Relaxed structures from a DFT study of the aqueous equilibrium [Zr(H2O)8]⁴⁺ + Cl⁻ ⇌ [ZrCl(H2O)7]³⁺ + H2O

They can include metastable forms and fragments. Learned potentials proposed many of the starting structures.

A dissolved species (1 Cl, 14 H, 7 O and 1 Zr atoms, charge +3, singlet), relaxed in B3LYP-D4 in a continuum of water:
23
pbc="F F F"
Zr 0.001 0.342 0.069
Cl 0.558 2.719 0.427
O 1.44 0.843 -1.628
O -1.225 1.22 -1.625
O 0.197 0.578 2.314
O 1.932 -0.592 0.583
O -0.685 -1.555 1.159
O -0.222 -1.293 -1.438
O -2.09 0.657 0.726
H 1.862 0.127 -2.135
H 2.111 1.535 -1.501
H -0.726 1.449 -2.429
H -2.017 0.734 -1.919
H 0.179 -0.213 2.881
H 0.791 1.229 2.722
H 2.08 -1.048 1.43
H 2.5 -1.012 -0.086
H -1.533 -1.937 0.873
H -0.053 -2.294 1.209
H 0.09 -2.197 -1.261
H -0.173 -1.145 -2.398
H -2.349 0.495 1.65
H -2.668 1.356 0.375

A dissolved species (1 Cl, 16 H, 8 O and 1 Zr atoms, charge +3, singlet), relaxed in B3LYP-D4 in a continuum of water:
26
pbc="F F F"
Zr -0.094 0.058 -0.18
Cl -1.495 1.018 -2.096
O 1.392 0.848 1.339
O -0.027 -1.521 -1.895
O -1.96 -1.253 -0.132
O 1.178 -1.778 0.296
O 0.47 2.328 -0.453
O -0.466 -0.779 1.979
O -1.642 1.298 0.955
O 1.671 0.372 -1.524
H 2.27 1.151 1.049
H 1.511 0.321 2.147
H -0.379 -1.239 -2.756
H -0.406 -2.401 -1.719
H -2.498 -1.334 -0.939
H -2.587 -1.138 0.603
H 1.784 -1.76 1.057
H 1.655 -2.214 -0.43
H 0.516 2.85 0.366
H -0.093 2.825 -1.071
H -1.236 -0.435 2.463
H -0.505 -1.748 2.06
H -2.23 1.861 0.422
H -1.29 1.868 1.662
H 2.219 1.164 -1.398
H 2.244 -0.361 -1.805

A dissolved species (1 Cl, 12 H, 6 O and 1 Zr atoms, charge +3, singlet), relaxed in B3LYP-D4 in a continuum of water:
20
pbc="F F F"
Zr 0.16 -0.32 -0.106
Cl 1.833 -2.056 -0.11
O 1.729 0.769 1.04
O -0.869 1.595 0.325
O 1.162 0.976 -1.549
O -1.954 -0.921 -0.081
O -0.335 -1.214 -2.07
O -0.273 -0.807 1.999
H 1.708 1.735 -1.278
H -1.157 -0.961 -2.529
H -0.451 2.454 0.135
H 2.546 0.367 1.382
H -0.943 -1.456 2.276
H -2.221 -1.832 -0.307
H 1.496 1.513 1.624
H 0.832 1.138 -2.451
H 0.375 -0.713 2.719
H -2.56 -0.599 0.611
H -1.419 1.705 1.121
H 0.341 -1.373 -2.753

A dissolved species (1 Cl, 14 H, 7 O and 1 Zr atoms, charge +3, singlet), relaxed in B3LYP-D4 in a continuum of water:
23
pbc="F F F"
Zr -0.341 -0.033 -0.051
Cl -2.666 0.131 -0.863
O -0.004 2.076 -0.645
O -0.735 -2.153 -0.785
O -0.064 -0.012 -2.309
O -0.412 -1.394 1.696
O 1.133 0.91 1.426
O 1.671 -0.917 -0.434
O -1.461 1.038 1.587
H -0.692 0.438 -2.899
H -0.172 -2.883 -0.47
H 1.598 0.321 2.045
H 1.845 -1.541 -1.16
H 0.158 -2.179 1.774
H -0.14 2.413 -1.547
H -0.96 1.603 2.2
H -2.335 1.439 1.446
H -0.794 -2.26 -1.751
H -0.561 -1.046 2.592
H 0.827 0.134 -2.674
H 1.788 1.549 1.096
H 2.496 -0.437 -0.248
H -0.177 2.806 -0.025

A dissolved species with 12 outer waters (1 Cl, 38 H, 19 O and 1 Zr atoms, charge +3, singlet), relaxed in B3LYP-D4 in a continuum of water:
59
pbc="F F F"
Zr 0.801 1.431 0.171
Cl 2.05 3.358 1.277
O 2.611 1.8 -1.222
O 0.364 3.156 -1.283
O 0.641 1.144 2.386
O 2.27 -0.11 0.623
O -0.464 -0.405 0.612
O 0.337 0.465 -1.726
O -1.188 2.21 0.608
H 3.11 0.981 -1.491
H 3.264 2.425 -0.868
H 0.441 2.982 -2.254
H -0.402 3.734 -1.147
H 0.067 0.475 2.856
H 0.916 1.832 3.008
H 2.133 -0.796 1.348
H 2.83 -0.487 -0.106
H -1.373 -0.437 0.203
H -0.07 -1.29 0.498
H 0.2 -0.526 -1.877
H 0.512 0.908 -2.59
H -1.711 1.886 1.41
H -1.836 2.275 -0.144
O -0.948 -0.511 3.705
H -0.807 -0.585 4.685
H -1.101 -1.41 3.377
O 2.425 -2.041 -3.5
H 2.346 -1.544 -4.328
H 1.507 -2.101 -3.145
O -2.957 2.157 -1.404
H -3.754 2.707 -1.34
H -2.6 2.315 -2.293
O 0.01 -2.07 -2.199
H -0.938 -2.175 -2.477
H 0.091 -2.54 -1.342
O 1.844 -1.936 2.461
H 1.256 -2.503 1.919
H 1.259 -1.541 3.129
O -2.611 1.426 2.664
H -2.139 0.674 3.093
H -3.463 1.064 2.375
O 0.369 -3.187 0.381
H -0.376 -3.756 0.632
H 1.084 -3.8 0.144
O 3.66 -0.62 -1.59
H 4.611 -0.804 -1.602
H 3.249 -1.157 -2.324
O -0.53 -0.567 6.376
H -1.284 -0.893 6.893
H 0.214 -1.127 6.65
O -2.633 -2.081 -2.771
H -2.851 -1.55 -1.969
H -3.099 -2.923 -2.656
O -2.887 -0.468 -0.538
H -3.033 0.449 -0.868
H -3.616 -0.645 0.077
O 0.672 2.17 -3.791
H -0.001 2.263 -4.484
H 1.527 2.301 -4.233

A dissolved species with 12 outer waters (1 Cl, 38 H, 19 O and 1 Zr atoms, charge +3, singlet), relaxed in B3LYP-D4 in a continuum of water:
59
pbc="F F F"
Zr 0.383 0.719 0.837
Cl 1.221 3.1 1.17
O 1.862 1.025 -0.821
O -0.803 1.67 -0.808
O 0.699 0.997 3.129
O 2.17 -0.456 1.379
O -0.496 -1.072 1.96
O -0.057 -0.881 -0.605
O -1.523 1.414 1.62
H 2.108 0.286 -1.432
H 2.694 1.553 -0.666
H -0.383 1.85 -1.686
H -1.663 1.195 -0.985
H 1.095 0.234 3.615
H 1.217 1.783 3.366
H 2.213 -0.871 2.276
H 2.585 -1.1 0.734
H -1.448 -1.223 1.7
H -0.038 -1.909 1.724
H 0.143 -1.818 -0.359
H -0.053 -0.78 -1.603
H -2.016 1.038 2.404
H -2.101 2.114 1.204
O 3.114 -2.3 -0.272
H 4.034 -2.596 -0.199
H 3.003 -1.93 -1.181
O 0.165 2.102 -3.306
H -0.355 2.688 -3.878
H 1.084 2.402 -3.393
O -3.061 -1.315 1.189
H -3.121 -0.792 0.351
H -3.432 -2.188 0.991
O -2.79 -1.321 -3.377
H -3.014 -2.259 -3.261
H -3.298 -1.036 -4.153
O 0.667 -3.186 0.568
H 1.614 -3.137 0.303
H 0.361 -4.081 0.361
O 2.016 -1.235 3.963
H 2.79 -1.191 4.546
H 1.541 -2.044 4.212
O -3.116 0.326 3.428
H -3.295 -0.389 2.778
H -2.703 -0.116 4.185
O 2.544 -0.976 -2.567
H 1.676 -1.078 -3.011
H 3.185 -0.759 -3.261
O 4.11 2.436 -0.479
H 3.991 2.988 0.311
H 4.879 1.879 -0.277
O -0.105 -0.662 -3.232
H -0.072 0.307 -3.397
H -1.029 -0.942 -3.422
O -3.154 3.23 0.595
H -3.289 3.987 1.186
H -2.78 3.612 -0.215
O -3.066 0.245 -1.114
H -3.873 0.776 -1.198
H -3.031 -0.315 -1.927

A dissolved species with 12 outer waters (1 Cl, 40 H, 20 O and 1 Zr atoms, charge +3, singlet), relaxed in B3LYP-D4 in a continuum of water:
62
pbc="F F F"
Zr 0.58 1.106 -1.318
Cl 0.676 1.727 -3.764
O 1.878 1.377 0.547
O 0.368 -0.925 -2.37
O -1.574 0.97 -1.955
O 2.283 -1.952 0.136
O 1.713 3.075 -1.446
O -0.088 -0.386 0.211
O -0.616 2.484 -0.131
O 2.612 0.194 -1.671
H 2.814 1.637 0.4
H 1.583 1.809 1.39
H -0.203 -0.889 -3.171
H 0.023 -1.716 -1.87
H -1.727 0.511 -2.822
H -2.152 0.471 -1.312
H 3.114 -1.871 0.632
H 2.336 -2.814 -0.308
H 1.643 3.671 -0.66
H 1.579 3.616 -2.241
H -0.305 -0.005 1.122
H 0.629 -1.044 0.343
H -1.485 2.256 0.308
H -0.184 3.246 0.339
H 3.385 0.722 -1.344
H 2.64 -0.657 -1.172
O -0.788 0.617 2.532
H -0.913 -0.12 3.184
H -1.668 0.982 2.3
O -0.768 -1.5 4.201
H -1.587 -2.013 4.281
H -0.166 -2.064 3.664
O 0.966 4.383 0.858
H 0.697 5.3 1.02
H 1.102 3.96 1.735
O -0.712 -3.168 -1.364
H -0.247 -3.975 -1.631
H -0.963 -3.299 -0.408
O 1.083 2.518 2.859
H 1.669 2.344 3.61
H 0.342 1.86 2.921
O 4.429 1.741 -0.39
H 4.704 2.589 -0.775
H 5.23 1.354 -0.003
O -1.476 -3.529 1.192
H -2.109 -2.851 1.475
H -0.671 -3.375 1.739
O -2.861 1.742 1.104
H -3.604 2.353 1.229
H -3.211 0.968 0.616
O -1.796 -0.691 -4.039
H -2.042 -0.556 -4.966
H -2.405 -1.37 -3.662
O -2.95 -0.65 -0.304
H -2.102 -0.985 0.041
H -3.214 -1.302 -0.994
O 0.875 -3.013 2.537
H 1.381 -3.762 2.89
H 1.415 -2.648 1.808
O -3.118 -2.434 -2.423
H -2.29 -2.874 -2.109
H -3.754 -3.143 -2.605

A dissolved species with 12 outer waters (1 Cl, 40 H, 20 O and 1 Zr atoms, charge +3, singlet), relaxed in B3LYP-D4 in a continuum of water:
62
pbc="F F F"
Zr -0.031 -0.138 -0.604
Cl -1.57 0.55 -2.711
O 1.393 0.921 0.78
O 0.034 -1.832 -2.155
O -1.923 -1.385 -0.452
O 1.461 -1.768 -0.063
O 0.333 2.102 -1.233
O -0.293 -0.953 1.513
O -1.491 1.18 0.497
O 1.72 0.163 -2.05
H 2.138 1.402 0.321
H 1.819 0.342 1.455
H -0.577 -1.7 -2.898
H -0.119 -2.757 -1.803
H -2.43 -1.453 -1.276
H -2.604 -1.245 0.281
H 1.933 -1.646 0.794
H 2.152 -1.989 -0.742
H 0.189 2.765 -0.518
H -0.295 2.319 -1.943
H -0.962 -0.548 2.116
H -0.403 -1.935 1.575
H -2.434 1.267 0.195
H -1.178 2.083 0.738
H 2.329 0.887 -1.778
H 2.274 -0.631 -2.233
O -3.809 -0.974 1.32
H -3.33 -0.637 2.11
H -4.142 -0.171 0.871
O -4.054 1.335 -0.288
H -4.531 2.165 -0.127
H -4.07 1.21 -1.252
O 3.141 -2.199 -2.099
H 2.863 -3.124 -2.336
H 4.093 -2.234 -1.919
O -1.985 5.755 0.738
H -2.888 5.548 1.028
H -2.089 6.072 -0.173
O 2.679 -0.99 2.262
H 2.367 -1.303 3.126
H 3.645 -0.943 2.332
O -0.291 3.657 0.892
H 0.078 3.642 1.789
H -0.921 4.424 0.855
O -0.572 -3.671 1.557
H -1.449 -3.951 1.866
H 0.055 -4.114 2.152
O 2.206 -4.698 -2.464
H 1.974 -4.957 -3.369
H 1.347 -4.636 -1.987
O 2.282 4.648 -0.246
H 2.107 5.194 -1.029
H 1.399 4.456 0.127
O -2.129 -0.038 3.334
H -2.092 -0.462 4.207
H -2.169 0.915 3.512
O -0.22 -4.273 -1.135
H -0.337 -4.132 -0.164
H -0.979 -4.803 -1.42
O 3.226 2.131 -0.735
H 4.166 2.079 -0.503
H 2.964 3.083 -0.636
